Relaxed surfaces of Ba2OsCrO6 (Fm-3m)

Miller indices refer to the conventional cell with roughly a = 8.0 Å. A slab's termination, or an adsorbate's site, needn't be the most stable one. Unless it was free, the lattice is the bulk crystal's, which may come from another functional.

A (100) slab (6 Ba, 3 Cr, 18 O and 3 Os atoms), relaxed in r2SCAN with the first 10 atoms held:
30
Lattice="5.6378 0 0 0 5.6378 0 0 0 25.7784" pbc="T T F"
Cr 0 0 11.887
O 1.418 1.418 11.887
O 4.22 1.418 11.887
Os 2.819 2.819 11.887
O 1.418 4.22 11.887
O 4.22 4.22 11.887
O 0 0 13.892
Ba 2.819 0 13.88
Ba 0 2.819 13.88
O 2.819 2.819 13.868
O 1.393 1.393 7.9
O 4.245 1.393 7.9
O 1.393 4.245 7.9
O 4.245 4.245 7.9
Os 0 0 7.985
Cr 2.819 2.819 8.004
Ba 2.819 0 9.795
Ba 0 2.819 9.795
O 0 0 9.872
O 2.819 2.819 9.894
Os 0 0 15.907
O 1.398 1.398 15.934
O 4.24 1.398 15.934
O 1.398 4.24 15.934
O 4.24 4.24 15.934
Cr 2.819 2.819 15.958
Ba 2.819 0 17.816
Ba 0 2.819 17.816
O 0 0 17.875
O 2.819 2.819 17.883

A (111) slab (12 Ba, 6 Cr, 36 O and 6 Os atoms), relaxed in r2SCAN:
60
Lattice="5.6378 0 0 0 9.7649 0 0 0 29.6097" pbc="T T F"
Cr 0 3.267 8.425
O 0 1.588 8.928
O 1.457 4.105 8.894
O 4.181 4.105 8.894
Ba 0 6.743 8.944
Ba 2.819 1.366 9.062
O 2.819 6.416 9.088
O 1.341 9.003 9.13
O 4.297 9.003 9.13
Os 2.819 4.907 10.157
Os 0 9.748 10.208
O 2.819 3.212 11.295
O 1.399 5.659 11.289
O 4.239 5.659 11.289
O 0 8.145 11.348
Ba 2.819 8.126 11.272
O 1.431 0.855 11.355
O 4.207 0.855 11.355
Ba 0 3.244 11.497
Cr 2.819 1.631 12.475
Cr 0 6.516 12.498
O 1.418 7.321 13.649
O 4.22 7.321 13.649
Ba 0 9.759 13.648
O 1.399 2.454 13.67
O 4.239 2.454 13.67
O 0 4.876 13.651
Ba 2.819 4.888 13.651
O 2.819 9.75 13.67
Os 0 3.255 14.805
Os 2.819 8.137 14.805
O 1.399 4.056 15.94
O 4.239 4.056 15.94
O 2.819 6.525 15.939
O 0 1.634 15.958
Ba 2.819 1.622 15.958
Ba 0 6.516 15.962
O 1.418 8.954 15.961
O 4.22 8.954 15.961
Cr 2.819 4.879 17.135
Cr 0 9.759 17.111
Ba 0 3.266 18.112
O 1.399 0.851 18.32
O 4.239 0.851 18.32
O 2.819 3.298 18.314
O 1.431 5.655 18.254
O 4.207 5.655 18.254
O 0 8.13 18.262
Ba 2.819 8.148 18.338
Os 0 6.527 19.401
Os 2.819 1.603 19.452
O 2.819 0.094 20.522
Ba 2.819 5.144 20.548
O 1.341 7.272 20.48
O 4.297 7.272 20.48
O 1.457 2.405 20.715
O 4.181 2.405 20.715
O 0 4.922 20.681
Ba 0 9.532 20.665
Cr 0 3.243 21.185

A (110) slab (8 Ba, 4 Cr, 24 O and 4 Os atoms, net moment 2.3 μB), relaxed in r2SCAN:
40
Lattice="5.6378 0 0 0 7.973 0 0 0 27.0585" pbc="T T F"
O 1.371 0 8.029
O 4.267 0 8.029
Os 0 0 9.211
Ba 2.819 1.858 9.216
Ba 2.819 6.115 9.216
O 0 2.053 9.274
O 0 5.92 9.274
Cr 0 3.987 9.621
O 1.534 3.987 10.589
O 4.104 3.987 10.589
O 1.426 0 10.722
O 4.212 0 10.722
Cr 2.819 0 12.118
Ba 0 1.929 12.147
O 2.819 2.007 12.09
Os 2.819 3.987 12.092
Ba 0 6.044 12.147
O 2.819 5.966 12.09
O 1.414 3.987 13.488
O 4.224 3.987 13.488
O 1.405 0 13.571
O 4.233 0 13.571
Ba 2.819 2.057 14.911
Cr 0 3.987 14.941
Ba 2.819 5.916 14.911
Os 0 0 14.966
O 0 1.979 14.969
O 0 5.994 14.969
O 1.393 3.987 16.336
O 4.245 3.987 16.336
O 1.285 0 16.469
O 4.353 0 16.469
Cr 2.819 0 17.438
O 2.819 1.934 17.784
Ba 0 2.129 17.843
Os 2.819 3.987 17.848
Ba 0 5.844 17.843
O 2.819 6.039 17.784
O 1.448 3.987 19.029
O 4.19 3.987 19.029

A (211) slab (14 Ba, 7 Cr, 42 O and 7 Os atoms), relaxed in r2SCAN:
70
Lattice="5.6378 0 0 0 13.8097 0 0 0 27.2023" pbc="T T F"
O 2.781 10.924 7.578
O 1.743 3.523 7.952
Ba 2.85 8.204 8.46
Ba 2.715 1.203 8.596
O 5.521 1.158 8.817
O 5.384 8.298 8.843
Os 2.493 4.778 8.973
Cr 2.773 11.65 9.029
O 1.328 6.191 9.059
O 1.369 12.697 9.463
O 4.17 12.679 9.515
O 4.021 5.861 9.625
O 3.046 3.307 10.205
Cr 5.517 7.055 10.196
Os 5.588 0.034 10.316
Ba 5.591 3.481 10.31
O 2.778 10.335 10.284
Ba 5.597 10.355 10.345
O 1.394 1.147 11.089
O 1.402 8.094 11.101
O 4.204 1.092 11.195
O 4.173 8.088 11.224
Cr 2.815 2.309 11.923
O 0.031 5.73 11.978
Os 2.767 9.188 11.967
O 5.619 12.658 11.985
Ba 2.817 5.798 12.051
Ba 2.776 12.703 12.077
O 1.402 3.47 12.718
O 1.365 10.359 12.745
O 4.235 3.454 12.779
O 4.167 10.367 12.759
O 2.755 1.132 13.617
Ba 5.612 1.162 13.609
Os 0.01 4.603 13.601
Ba 5.612 8.044 13.593
O 2.755 8.074 13.585
Cr 5.594 11.508 13.601
O 4.235 5.753 14.423
O 4.167 12.649 14.443
O 1.402 5.736 14.484
O 1.365 12.657 14.457
Ba 2.776 10.313 15.125
Os 2.767 0.019 15.236
Ba 2.817 3.409 15.151
O 0.031 3.477 15.224
O 5.619 10.358 15.217
Cr 2.815 6.898 15.279
O 4.173 1.118 15.978
O 4.204 8.114 16.008
O 1.402 1.113 16.102
O 1.394 8.059 16.113
Ba 5.591 5.726 16.892
Os 5.588 9.172 16.886
O 2.778 12.681 16.919
Ba 5.597 12.661 16.858
Cr 5.517 2.151 17.006
O 3.046 5.9 16.998
O 4.021 3.345 17.577
O 1.369 10.319 17.74
O 4.17 10.337 17.688
O 1.328 3.016 18.143
Os 2.493 4.428 18.229
Cr 2.773 11.366 18.174
O 5.384 0.909 18.359
O 5.521 8.048 18.385
Ba 2.715 8.004 18.606
Ba 2.85 1.002 18.742
O 1.743 5.683 19.25
O 2.781 12.092 19.624

A (100) slab (12 Ba, 6 Cr, 36 O and 6 Os atoms), relaxed in r2SCAN:
60
Lattice="5.6378 0 0 0 11.2756 0 0 0 27.7837" pbc="T T F"
O 2.819 8.596 7.927
O 0 11.085 7.918
Ba 0 8.52 7.969
Ba 2.819 11.266 7.972
Cr 0 0.079 9.751
O 1.473 1.457 9.786
O 4.165 1.457 9.786
O 1.357 7.044 9.806
O 4.281 7.044 9.806
Os 2.819 8.407 9.827
O 1.425 4.24 9.928
O 4.213 4.24 9.928
O 1.429 9.852 9.899
O 4.209 9.852 9.899
Os 2.819 2.899 10.011
Cr 0 5.61 10.054
O 0 0.062 11.93
O 2.819 2.733 11.889
Ba 0 2.786 11.85
O 0 5.662 11.909
Ba 2.819 5.702 11.87
O 2.819 8.398 11.882
Ba 0 8.495 11.877
Ba 2.819 11.219 11.864
Os 0 0.013 13.868
O 1.408 1.414 13.926
O 4.23 1.414 13.926
Cr 2.819 2.819 13.892
O 1.408 4.224 13.857
O 4.23 4.224 13.857
Os 0 5.625 13.916
O 1.397 7.029 13.917
O 4.241 7.029 13.917
Cr 2.819 8.457 13.892
O 1.397 9.884 13.867
O 4.241 9.884 13.867
Ba 0 2.852 15.934
O 2.819 2.905 15.895
O 0 5.576 15.854
Ba 2.819 5.695 15.92
Ba 0 8.418 15.907
O 2.819 8.515 15.901
Ba 2.819 11.212 15.914
O 0 11.251 15.875
Cr 0 0.028 17.729
Os 2.819 2.739 17.772
O 1.425 1.398 17.856
O 4.213 1.398 17.856
O 1.429 7.062 17.885
O 4.209 7.062 17.885
O 1.473 4.18 17.998
O 4.165 4.18 17.998
Cr 0 5.559 18.033
Os 2.819 8.506 17.956
O 1.357 9.869 17.978
O 4.281 9.869 17.978
Ba 2.819 5.647 19.812
Ba 0 8.393 19.814
O 0 5.828 19.866
O 2.819 8.318 19.856
